Relaxed structures from a DFT study of a vacancy of B beside a vacancy of N in free-standing monolayer h-BN

They can include metastable forms and reference structures, such as a clean host or a free molecule. Learned potentials proposed many of the starting structures, and made any amorphous part.

A slab (80 B and 80 N atoms), relaxed in rev-vdW-DF2:
160
Lattice="22.5838 0 0 -11.2919 19.5581 0 0 0 16" pbc="T T F"
B 2.147 0.015 7.998
B 4.824 0.001 7.997
B 7.428 0.001 7.996
B 10.006 0 7.996
B 12.578 0 7.996
B 15.156 0.001 7.996
B 17.76 0.001 7.997
B 20.437 0.015 7.998
N 4.847 1.448 7.995
N 7.437 1.445 7.995
N 10.008 1.444 7.995
N 12.575 1.444 7.995
N 15.147 1.445 7.995
N 17.736 1.448 7.995
N 2.207 1.472 7.995
N 20.377 1.472 7.994
B 3.563 2.163 7.994
B 6.154 2.153 7.995
B 8.727 2.152 7.995
B 11.292 2.152 7.995
B 13.857 2.152 7.995
B 16.43 2.153 7.994
B 19.021 2.163 7.993
B -0.959 2.276 7.992
B 0.959 2.276 7.993
N 3.676 3.615 7.993
N 6.203 3.601 7.994
N 8.745 3.598 7.995
N 11.292 3.597 7.995
N 13.839 3.598 7.995
N 16.381 3.601 7.994
N 18.908 3.615 7.991
N -1.204 3.701 7.989
N 1.204 3.701 7.989
B 4.952 4.33 7.993
B 7.48 4.317 7.995
B 10.02 4.312 7.996
B 12.563 4.312 7.996
B 15.103 4.317 7.994
B 17.631 4.33 7.992
B -2.464 4.388 7.989
B 2.464 4.388 7.99
B 0 4.472 7.988
N -2.49 5.838 7.988
N 2.49 5.838 7.989
N 4.983 5.785 7.993
N 7.498 5.766 7.996
N 10.026 5.759 7.997
N 12.558 5.759 7.997
N 15.085 5.766 7.995
N 17.601 5.785 7.992
N 0 5.894 7.986
B -3.747 6.542 7.99
B 3.747 6.542 7.992
B 6.246 6.5 7.995
B 8.765 6.482 7.998
B 11.292 6.477 7.998
B 13.819 6.482 7.997
B 16.337 6.5 7.994
B -1.257 6.592 7.987
B 1.257 6.592 7.988
N 8.771 7.93 8
N 11.292 7.923 8.001
N 13.813 7.93 7.999
N -3.757 7.992 7.991
N -1.256 8.031 7.988
N 1.256 8.031 7.988
N 3.756 7.992 7.992
N 6.258 7.951 7.997
N 16.326 7.951 7.995
B 10.032 8.646 8.003
B 12.551 8.646 8.002
B -5.014 8.701 7.994
B -2.513 8.739 7.99
B 2.513 8.739 7.991
B 5.014 8.701 7.995
B 7.518 8.664 8
B 15.066 8.664 7.999
B 0 8.752 7.989
N 7.52 10.113 8.002
N 10.033 10.092 8.006
N 12.551 10.092 8.006
N 15.064 10.113 8.002
N -5.018 10.151 7.996
N -2.514 10.185 7.992
N 0 10.197 7.99
N 2.513 10.185 7.993
N 5.018 10.151 7.997
B 8.778 10.821 8.006
B 11.292 10.807 8.008
B 13.805 10.821 8.006
B -3.772 10.897 7.995
B -1.259 10.915 7.992
B 1.259 10.915 7.992
B 3.772 10.897 7.996
B 6.276 10.861 8.001
B 16.307 10.861 8
N 11.292 12.249 8.012
N -6.281 12.312 8.002
N -3.777 12.346 7.997
N 3.777 12.346 7.997
N 6.281 12.312 8.002
N 8.778 12.266 8.009
N 13.806 12.266 8.009
N -1.26 12.362 7.994
N 1.26 12.362 7.994
B 7.54 13.021 8.006
B 10.035 12.967 8.012
B 12.549 12.967 8.012
B 15.043 13.021 8.006
B -5.038 13.061 8
B -2.523 13.079 7.996
B 0 13.084 7.994
B 2.523 13.079 7.996
B 5.038 13.061 8
N 10.035 14.403 8.013
N 12.549 14.403 8.013
N -7.554 14.474 8.007
N -5.054 14.513 8
N -2.531 14.528 7.997
N 0 14.532 7.995
N 2.531 14.528 7.997
N 5.053 14.513 8
N 7.554 14.474 8.006
B 11.292 15.087 8.014
B -6.321 15.23 8.003
B -3.8 15.244 7.998
B -1.268 15.248 7.996
B 1.268 15.248 7.996
B 3.8 15.244 7.998
B 6.32 15.23 8.003
B 8.817 15.177 8.009
B 13.767 15.177 8.009
N 11.292 16.499 8.012
N -8.853 16.632 8.007
N 8.853 16.632 8.007
N -6.36 16.686 8.001
N -3.822 16.693 7.998
N -1.275 16.695 7.996
N 1.275 16.695 7.996
N 3.822 16.693 7.998
N 6.36 16.686 8.001
B 10.136 17.304 8.007
B 12.448 17.304 8.007
B -7.644 17.401 8.002
B -5.103 17.407 7.999
B -2.553 17.407 7.997
B 0 17.407 7.996
B 2.553 17.407 7.997
B 5.103 17.407 7.998
B 7.644 17.401 8.002
N -10.407 18.725 8.001
N 10.407 18.725 8.001
N -7.78 18.855 7.999
N -5.157 18.854 7.997
N -2.572 18.853 7.996
N 0 18.852 7.996
N 2.572 18.853 7.996
N 5.156 18.854 7.997
N 7.78 18.855 7.999

A slab (80 B and 80 N atoms, charge -1, net moment 1 μB), relaxed in rev-vdW-DF2:
160
Lattice="22.5838 0 0 -11.2919 19.5581 0 0 0 16" pbc="T T F"
B 4.934 0 7.999
B 7.482 0.002 8.003
B 10.023 0.002 8.012
B 12.561 0.002 8.019
B 15.102 0.002 8.022
B 17.65 0 8.023
N 10.022 1.45 8.002
N 12.562 1.45 8.006
N 2.306 1.475 8.003
N 4.917 1.455 7.998
N 7.477 1.45 7.998
N 15.107 1.45 8.009
N 17.666 1.455 8.01
N 20.278 1.475 8.012
B -1.007 2.217 8.006
B 1.008 2.217 8.004
B 3.617 2.163 7.999
B 6.194 2.162 7.996
B 8.748 2.163 7.997
B 11.292 2.164 7.999
B 13.836 2.163 8.001
B 16.389 2.162 8.003
B 18.966 2.163 8.005
N 3.708 3.621 7.997
N 6.232 3.614 7.993
N 8.761 3.612 7.99
N 11.292 3.612 7.988
N 13.823 3.612 7.989
N 16.352 3.614 7.99
N 18.876 3.621 7.992
N -1.216 3.665 7.996
N 1.216 3.665 7.999
B 4.973 4.334 7.993
B 7.497 4.33 7.989
B 10.026 4.329 7.986
B 12.557 4.329 7.983
B 15.087 4.33 7.983
B 17.61 4.334 7.985
B -2.474 4.361 7.989
B 0 4.422 7.993
B 2.474 4.361 7.996
N -2.495 5.819 7.978
N 2.495 5.819 7.99
N 4.996 5.79 7.99
N 7.51 5.781 7.986
N 10.031 5.778 7.979
N 12.553 5.778 7.974
N 15.074 5.781 7.972
N 17.588 5.79 7.973
N 0 5.857 7.984
B -3.75 6.529 7.969
B 3.75 6.529 7.988
B 6.255 6.508 7.987
B 8.771 6.501 7.98
B 11.292 6.499 7.972
B 13.813 6.501 7.967
B 16.329 6.508 7.966
B -1.256 6.56 7.975
B 1.256 6.56 7.983
N 8.775 7.95 7.976
N 11.292 7.947 7.965
N 13.808 7.95 7.956
N -3.758 7.98 7.959
N -1.255 8.005 7.966
N 1.255 8.005 7.976
N 3.758 7.98 7.984
N 6.263 7.959 7.984
N 16.321 7.959 7.955
B -5.014 8.696 7.955
B -2.51 8.717 7.962
B 0 8.724 7.971
B 2.511 8.717 7.981
B 5.014 8.696 7.985
B 7.521 8.679 7.981
B 10.034 8.672 7.971
B 12.55 8.672 7.96
B 15.063 8.679 7.954
N -5.015 10.145 7.956
N 5.015 10.145 7.987
N 7.522 10.126 7.984
N 10.034 10.117 7.975
N 12.549 10.117 7.962
N 15.062 10.126 7.955
N -2.51 10.164 7.965
N 0 10.171 7.975
N 2.51 10.164 7.984
B 8.78 10.848 7.983
B 11.292 10.843 7.973
B 13.804 10.848 7.963
B -6.272 10.863 7.959
B -3.766 10.881 7.964
B -1.256 10.891 7.974
B 1.256 10.891 7.983
B 3.767 10.881 7.988
B 6.272 10.863 7.988
N -6.271 12.309 7.969
N -3.766 12.328 7.973
N -1.256 12.337 7.982
N 1.256 12.337 7.989
N 3.766 12.328 7.993
N 6.271 12.309 7.993
N 8.778 12.29 7.99
N 11.292 12.283 7.982
N 13.806 12.29 7.972
B -5.025 13.049 7.974
B 5.025 13.049 7.998
B 7.53 13.03 7.997
B 10.036 13.014 7.992
B 12.548 13.014 7.981
B 15.054 13.03 7.974
B -2.514 13.058 7.981
B 0 13.061 7.99
B 2.514 13.058 7.996
N 10.033 14.447 8.005
N 12.55 14.447 7.991
N -7.529 14.473 7.981
N -5.026 14.496 7.981
N -2.515 14.505 7.989
N 0 14.508 7.998
N 2.515 14.505 8.005
N 5.026 14.496 8.009
N 7.529 14.473 8.009
B -6.29 15.22 7.984
B -3.777 15.227 7.988
B -1.26 15.23 7.999
B 1.26 15.23 8.008
B 3.777 15.227 8.014
B 6.29 15.22 8.016
B 8.791 15.196 8.016
B 11.292 15.174 8.007
B 13.793 15.196 7.99
N -8.794 16.63 7.998
N 8.794 16.63 8.032
N 11.292 16.588 8.022
N -6.298 16.667 7.99
N -3.783 16.675 7.995
N -1.261 16.677 8.008
N 1.261 16.677 8.021
N 3.783 16.675 8.027
N 6.298 16.667 8.029
B -7.575 17.393 7.995
B -5.053 17.395 7.995
B -2.528 17.397 8.005
B 0 17.397 8.018
B 2.528 17.397 8.027
B 5.053 17.395 8.03
B 7.575 17.393 8.032
B 10.071 17.365 8.036
B 12.513 17.365 8.013
N -10.085 18.757 8.015
N -7.606 18.845 8
N -5.069 18.845 8
N -2.534 18.845 8.01
N 0 18.845 8.021
N 2.534 18.845 8.027
N 5.069 18.845 8.028
N 7.606 18.845 8.03
N 10.085 18.757 8.046
B -8.942 19.548 8.007
B 8.942 19.548 8.03

A slab (80 B and 80 N atoms, charge -2), relaxed in rev-vdW-DF2:
160
Lattice="22.5838 0 0 -11.2919 19.5581 0 0 0 16" pbc="T T F"
N -10.047 18.774 7.344
B -10.064 17.433 7.711
B -8.936 19.505 7.681
N 4.925 1.449 7.936
N 2.313 1.452 7.86
B 3.609 2.143 7.924
B 1.003 2.175 7.946
N 12.545 14.476 7.938
B 13.791 15.222 7.925
N -8.79 16.643 7.865
B -7.568 17.392 7.904
N -7.582 18.837 7.912
B -6.352 19.548 7.95
B 10.024 -0.001 7.993
B 12.56 -0.001 8.003
N 7.482 1.448 7.973
N 10.023 1.448 7.991
N 12.56 1.448 8.004
N 15.101 1.448 8.022
B 6.192 2.155 7.959
B 8.747 2.161 7.983
B 11.292 2.163 7.998
B 13.837 2.161 8.013
B 16.392 2.155 8.038
N -1.216 3.644 8.013
N 1.216 3.644 7.989
N 3.709 3.61 7.965
N 6.233 3.611 7.97
N 8.762 3.613 7.986
N 11.292 3.613 7.999
N 13.821 3.613 8.013
N 16.35 3.611 8.03
N 18.875 3.61 8.036
B -2.468 4.342 8.023
B 2.468 4.342 7.98
B 4.968 4.324 7.976
B 7.494 4.328 7.983
B 10.026 4.331 7.995
B 12.558 4.331 8.006
B 15.089 4.328 8.018
B 17.615 4.324 8.027
B 0 4.395 8.002
N -2.494 5.807 8.014
N 0 5.842 8.004
N 2.494 5.807 7.994
N 4.996 5.785 7.992
N 7.511 5.782 7.995
N 10.031 5.782 8
N 12.553 5.782 8.005
N 15.073 5.782 8.011
N 17.588 5.785 8.015
B -3.746 6.518 8.012
B -1.253 6.544 8.009
B 1.253 6.544 8.002
B 3.746 6.518 7.998
B 6.252 6.505 7.998
B 8.77 6.505 8.001
B 11.292 6.505 8.003
B 13.814 6.505 8.005
B 16.331 6.505 8.009
N -3.757 7.974 8.007
N -1.255 7.995 8.008
N 1.255 7.995 8.007
N 3.757 7.974 8.007
N 6.264 7.96 8.008
N 8.776 7.955 8.009
N 11.292 7.954 8.004
N 13.807 7.955 8
N 16.32 7.96 8.003
B -5.012 8.692 8.002
B -2.509 8.707 8.007
B 0 8.713 8.008
B 2.509 8.707 8.009
B 5.012 8.692 8.011
B 7.521 8.684 8.013
B 10.034 8.683 8.01
B 12.549 8.683 7.999
B 15.063 8.684 7.998
N -5.015 10.142 7.998
N 5.015 10.142 8.016
N 7.524 10.132 8.02
N 10.035 10.128 8.015
N 12.548 10.128 7.994
N 15.06 10.132 7.991
N -2.509 10.156 8.005
N 0 10.162 8.009
N 2.509 10.156 8.012
B -6.273 10.866 7.991
B -3.766 10.876 8
B -1.256 10.882 8.007
B 1.256 10.882 8.011
B 3.765 10.875 8.015
B 6.273 10.866 8.021
B 8.782 10.863 8.024
B 11.292 10.863 8.004
B 13.802 10.863 7.985
N -6.271 12.311 7.984
N -3.764 12.322 7.998
N -1.255 12.329 8.005
N 1.255 12.329 8.01
N 3.764 12.322 8.016
N 6.271 12.311 8.026
N 8.781 12.304 8.036
N 11.292 12.302 8.003
N 13.803 12.304 7.971
B -7.531 13.042 7.971
B -5.024 13.047 7.989
B 5.024 13.047 8.021
B 7.531 13.042 8.036
B 10.04 13.046 8.036
B 12.544 13.046 7.969
B -2.513 13.051 8.001
B 0 13.053 8.007
B 2.513 13.051 8.012
N -7.527 14.479 7.958
N -5.021 14.491 7.983
N -2.512 14.498 7.999
N 0 14.5 8.005
N 2.511 14.498 8.009
N 5.021 14.491 8.022
N 7.527 14.479 8.046
B -6.287 15.22 7.963
B -3.774 15.222 7.991
B -1.259 15.224 8.001
B 1.258 15.224 8.005
B 3.774 15.222 8.014
B 6.287 15.22 8.039
B 11.292 15.243 8.001
N -6.286 16.661 7.952
N -3.774 16.668 7.989
N -1.259 16.67 7.999
N 1.259 16.67 8.002
N 3.774 16.668 8.011
N 6.286 16.661 8.047
N 11.292 16.658 8
B -5.048 17.391 7.972
B -2.524 17.392 7.993
B 0 17.392 8
B 2.524 17.392 8.005
B 5.048 17.391 8.026
N -5.054 18.838 7.972
N -2.527 18.84 7.989
N 0 18.84 7.998
N 2.527 18.84 8.007
N 5.054 18.838 8.023
B 6.352 19.547 8.046
B -3.805 19.555 7.979
B 3.805 19.555 8.017
N 17.659 1.449 8.06
N 20.271 1.452 8.138
B 18.975 2.143 8.074
B -1.003 2.174 8.053
N 10.039 14.476 8.065
B 8.792 15.222 8.077
N 8.79 16.643 8.135
B 7.568 17.392 8.094
N 7.582 18.837 8.085
B 10.064 17.434 8.289
B 8.936 19.505 8.317
N 10.046 18.774 8.656
